Relaxed structures: ZnSbI

In ZnSbI, a fraction x of the Sb atoms was replaced by P. Every composition used one cell of 12 atoms with 4 of these sites, and the atoms and the lattice relaxed.

ZnSbI (P21/m), relaxed in rev-vdW-DF2 (VASP):
{"group": "P2_1/m", "cell": {"a": 4.64, "b": 4.203, "c": 10.797, "beta": 102.29}, "sites": [["I", "2e", 0.1844, 0.25, 0.3688], ["Sb", "2e", 0.4566, 0.25, 0.909], ["Zn", "2e", 0.1022, 0.75, 0.2106]]}

ZnSbI (P21/m), relaxed in LDA (GPAW):
{"group": "P2_1/m", "cell": {"a": 4.516, "b": 4.106, "c": 10.458, "beta": 102.31}, "sites": [["I", "2e", 0.1869, 0.25, 0.3717], ["Sb", "2e", 0.4578, 0.25, 0.9078], ["Zn", "2e", 0.101, 0.75, 0.2123]]}

ZnSbI (P21/m), relaxed in PBEsol+D3 (SIESTA):
{"group": "P2_1/m", "cell": {"a": 4.617, "b": 4.167, "c": 10.433, "beta": 102.71}, "sites": [["I", "2e", 0.1885, 0.25, 0.3755], ["Sb", "2e", 0.4572, 0.25, 0.9068], ["Zn", "2e", 0.1014, 0.75, 0.2127]]}

Zn4Sb3PI4 (Cm), relaxed in LDA (GPAW):
{"group": "Cm", "cell": {"a": 8.797, "b": 8.028, "c": 10.429, "beta": 102.09}, "sites": [["I", "2a", 0.018, 0, 0.6315], ["I", "2a", 0.0461, 0.5, 0.6308], ["I", "4b", 0.2156, 0.2492, 0.3637], ["P", "2a", 0.3958, 0, 0.085], ["Sb", "2a", 0.3989, 0.5, 0.0987], ["Sb", "4b", 0.3561, 0.2359, 0.9197], ["Zn", "2a", 0.1531, 0.5, 0.2007], ["Zn", "2a", 0.1952, 0, 0.1995], ["Zn", "4b", 0.0748, 0.2498, 0.7934]]}

Zn4Sb3PI4 (Cm), relaxed in PBEsol+D3 (SIESTA):
{"group": "Cm", "cell": {"a": 8.955, "b": 8.116, "c": 10.463, "beta": 102.31}, "sites": [["I", "2a", 0.0179, 0, 0.6276], ["I", "2a", 0.0447, 0.5, 0.6275], ["I", "4b", 0.2164, 0.2486, 0.3666], ["P", "2a", 0.3962, 0, 0.0855], ["Sb", "2a", 0.3992, 0.5, 0.1008], ["Sb", "4b", 0.356, 0.2366, 0.9197], ["Zn", "2a", 0.1517, 0.5, 0.2011], ["Zn", "2a", 0.1964, 0, 0.1985], ["Zn", "4b", 0.0746, 0.2494, 0.7931]]}

Zn2SbPI2 (Pm), relaxed in rev-vdW-DF2 (VASP):
{"group": "Pm", "cell": {"a": 4.373, "b": 4.002, "c": 10.754, "beta": 101.55}, "sites": [["I", "1a", 0.8245, 0, 0.645], ["I", "1b", 0.1884, 0.5, 0.3646], ["P", "1b", 0.4579, 0.5, 0.9109], ["Sb", "1a", 0.5281, 0, 0.0682], ["Zn", "1a", 0.0924, 0, 0.2007], ["Zn", "1b", 0.9087, 0.5, 0.8105]]}

Zn2SbPI2 (Pm), relaxed in PBEsol+D3 (SIESTA):
{"group": "Pm", "cell": {"a": 4.331, "b": 3.959, "c": 10.474, "beta": 101.4}, "sites": [["I", "1a", 0.8237, 0, 0.6399], ["I", "1b", 0.1983, 0.5, 0.3706], ["P", "1b", 0.462, 0.5, 0.9081], ["Sb", "1a", 0.5189, 0, 0.0685], ["Zn", "1a", 0.0812, 0, 0.2031], ["Zn", "1b", 0.9158, 0.5, 0.8098]]}

Zn4SbP3I4 (Cm), relaxed in LDA (GPAW):
{"group": "Cm", "cell": {"a": 8.285, "b": 7.67, "c": 10.351, "beta": 101.53}, "sites": [["I", "2a", 0.0247, 0, 0.6445], ["I", "2a", 0.047, 0.5, 0.6441], ["I", "4b", 0.2144, 0.2494, 0.3599], ["P", "2a", 0.3903, 0, 0.0603], ["P", "4b", 0.3558, 0.231, 0.9223], ["Sb", "2a", 0.3941, 0.5, 0.076], ["Zn", "2a", 0.1497, 0.5, 0.1905], ["Zn", "2a", 0.1957, 0, 0.1898], ["Zn", "4b", 0.079, 0.2497, 0.8152]]}

Zn4SbP3I4 (Cm), relaxed in PBEsol+D3 (SIESTA):
{"group": "Cm", "cell": {"a": 8.395, "b": 7.727, "c": 10.422, "beta": 101.64}, "sites": [["I", "2a", 0.0252, 0, 0.6421], ["I", "2a", 0.0452, 0.5, 0.6421], ["I", "4b", 0.215, 0.2491, 0.3626], ["P", "2a", 0.39, 0, 0.0577], ["P", "4b", 0.3558, 0.2316, 0.9219], ["Sb", "2a", 0.3944, 0.5, 0.0776], ["Zn", "2a", 0.1463, 0.5, 0.19], ["Zn", "2a", 0.1989, 0, 0.1887], ["Zn", "4b", 0.0793, 0.2494, 0.8164]]}

ZnPI (P21/m), relaxed in rev-vdW-DF2 (VASP) (doubtful):
{"group": "P2_1/m", "cell": {"a": 4.105, "b": 3.791, "c": 10.665, "beta": 100.92}, "sites": [["I", "2e", 0.1757, 0.75, 0.3517], ["P", "2e", 0.4687, 0.75, 0.9345], ["Zn", "2e", 0.0867, 0.25, 0.1788]]}
